Relaxed structures from a DFT study of these cases:
- Hf(NO3)4 adsorbed on a full inhibitor layer of acetic acid (bound by AcOH → C2H3O2* + ½ H2; 6.7 per nm²) on bare Cu(111)
- the reaction Hf(NO3)4 → HfN4O12* (with its ring open) at a full inhibitor layer of acetic acid (bound by AcOH → C2H3O2* + ½ H2; 6.7 per nm²) on bare Cu(111)
- Hf(NO3)4 adsorbed on a full inhibitor layer of acetic acid (bound by AcOH → C2H3O2* + ½ H2; 6.7 per nm²), less one molecule per cell, on bare Cu(111)
- the reaction Hf(NO3)4 → HfN4O12* (with its ring open) at a full inhibitor layer of acetic acid (bound by AcOH → C2H3O2* + ½ H2; 6.7 per nm²), less one molecule per cell, on bare Cu(111)
- the reaction [C2H3O2]* + Hf(NO3)4 → NO3* + [C2H3O2]Hf(NO3)3* at a full inhibitor layer of acetic acid (bound by AcOH → C2H3O2* + ½ H2; 6.7 per nm²), less one molecule per cell, on bare Cu(111)

They can include metastable forms and reference structures, such as a clean host or a free molecule. Learned potentials proposed many of the starting structures, and made any amorphous part.

A slab (C18Cu108H27O18), relaxed in r2SCAN+rVV10 with the first 54 atoms held:
171
Lattice="13.0813 0 0 -6.5407 11.3288 0 0 0 25" pbc="T T F"
Cu 2.907 0 6
Cu 7.267 0 6
Cu 11.628 0 6
Cu 0.727 1.259 6
Cu 5.087 1.259 6
Cu 9.448 1.259 6
Cu -1.454 2.518 6
Cu 2.907 2.518 6
Cu 7.267 2.518 6
Cu 0.727 3.776 6
Cu 5.087 3.776 6
Cu 9.448 3.776 6
Cu -1.454 5.035 6
Cu 2.907 5.035 6
Cu 7.267 5.035 6
Cu -3.634 6.294 6
Cu 0.727 6.294 6
Cu 5.087 6.294 6
Cu -1.454 7.553 6
Cu 2.907 7.553 6
Cu 7.267 7.553 6
Cu -3.634 8.811 6
Cu 0.727 8.811 6
Cu 5.087 8.811 6
Cu -5.814 10.07 6
Cu -1.453 10.07 6
Cu 2.907 10.07 6
Cu 1.454 0 8.056
Cu 5.814 0 8.056
Cu 10.174 0 8.056
Cu -0.727 1.259 8.056
Cu 3.634 1.259 8.056
Cu 7.994 1.259 8.056
Cu 1.454 2.518 8.056
Cu 5.814 2.518 8.056
Cu 10.174 2.518 8.056
Cu -0.727 3.776 8.056
Cu 3.634 3.776 8.056
Cu 7.994 3.776 8.056
Cu -2.907 5.035 8.056
Cu 1.454 5.035 8.056
Cu 5.814 5.035 8.056
Cu -0.727 6.294 8.056
Cu 3.634 6.294 8.056
Cu 7.994 6.294 8.056
Cu -2.907 7.553 8.056
Cu 1.454 7.553 8.056
Cu 5.814 7.553 8.056
Cu -5.087 8.811 8.056
Cu -0.727 8.811 8.056
Cu 3.634 8.811 8.056
Cu -2.907 10.07 8.056
Cu 1.454 10.07 8.056
Cu 5.814 10.07 8.056
Cu -0.018 7.545 10.046
Cu 2.187 1.247 10.145
Cu 6.525 1.237 10.056
Cu 10.921 1.255 10.094
Cu 0.01 2.499 10.14
Cu 4.364 2.497 10.134
Cu 8.732 2.51 10.058
Cu 2.169 3.735 10.109
Cu 6.532 3.771 10.067
Cu 10.899 3.755 10.097
Cu 0.003 4.998 10.075
Cu 4.35 5.021 10.102
Cu 8.699 5.039 10.132
Cu -2.217 6.264 10.106
Cu 2.185 6.291 10.077
Cu 6.518 6.292 10.142
Cu 8.692 7.523 10.136
Cu -2.214 8.814 10.093
Cu 2.185 8.804 10.093
Cu 4.336 10.042 10.115
Cu -0.028 10.07 10.087
Cu -6.522 11.307 10.124
Cu -2.211 11.304 10.139
Cu 2.16 11.294 10.099
Cu 4.344 7.54 10.154
Cu 6.529 8.793 10.164
Cu -4.389 10.053 10.17
Cu 7.305 2.473 12.006
Cu 0.677 6.328 12.029
Cu 0.681 8.794 12.038
Cu 7.261 0.014 12.121
Cu 5.125 1.225 12.128
Cu 9.455 1.234 12.066
Cu 5.133 3.744 12.126
Cu 9.425 3.68 12.091
Cu 2.876 5.045 12.055
Cu 7.243 4.991 12.138
Cu -1.44 5.07 12.092
Cu -1.438 7.517 12.053
Cu -3.648 8.77 12.13
Cu 5.054 11.326 12.077
Cu 0.741 1.248 12.164
Cu 11.597 2.43 12.191
Cu 2.998 2.507 12.198
Cu 0.768 3.772 12.176
Cu 4.996 6.293 12.179
Cu 9.455 6.255 12.248
Cu 7.222 7.487 12.213
Cu 2.816 7.56 12.169
Cu 5.022 8.814 12.168
Cu -1.447 9.983 12.165
Cu 7.22 10.044 12.239
Cu 2.844 10.098 12.198
Cu -3.614 11.291 12.205
O -0.896 3.817 13.549
O 9.334 4.696 13.735
O 1.941 4.671 13.817
O 6.153 0.758 13.866
O 6.292 4.305 13.857
O -3.42 7.846 13.891
O 1.028 1.448 14.074
O 2.286 7.708 14.072
O 4.944 8.982 14.104
O -1.148 10.001 14.149
O 2.234 9.955 14.104
O 2.838 0.119 14.159
O 3.412 3.039 14.203
O 4.875 6.006 14.151
O 7.513 7.327 14.207
O 6.891 10.077 14.199
C 2.65 3.949 14.605
C 5.639 5.128 14.604
C 8.631 7.688 14.643
C -0.789 11.11 14.602
C 1.913 0.792 14.696
H 7.956 2.55 14.739
C 2.179 8.82 14.662
C 5.858 9.582 14.729
H 9.711 2.293 14.781
C -0.91 4.023 14.883
H 0.114 5.903 14.873
H -1.652 6.026 14.857
C 9.101 4.337 14.988
C 8.888 2.864 15.219
C -0.807 5.473 15.277
O -1.01 3.11 15.667
O 9.072 5.155 15.89
C 5.735 0.034 16.077
C 2.497 4.25 16.064
C 5.838 4.993 16.079
C -4.267 8.039 16.083
C 1.906 8.779 16.14
H -4.154 9.125 16.121
C 1.881 0.857 16.196
H 2.515 5.331 16.201
C 5.656 9.759 16.208
H 5.102 0.903 16.261
H 8.838 2.662 16.287
H 6.859 5.309 16.306
H 0.843 8.565 16.28
H 6.744 0.286 16.409
H 1.515 3.888 16.382
H 5.758 3.944 16.366
H -0.828 5.56 16.361
H 4.998 10.62 16.351
H 0.933 1.266 16.54
H 2.697 1.499 16.529
H -3.354 7.582 16.457
H 5.125 5.606 16.624
H 2.474 7.973 16.602
H 5.165 8.88 16.622
H 2.14 9.733 16.607
H -1.183 10.499 16.618
H -4.484 11.196 16.614
H 3.27 3.77 16.657
H 7.962 7.722 16.678
H 6.594 9.955 16.718
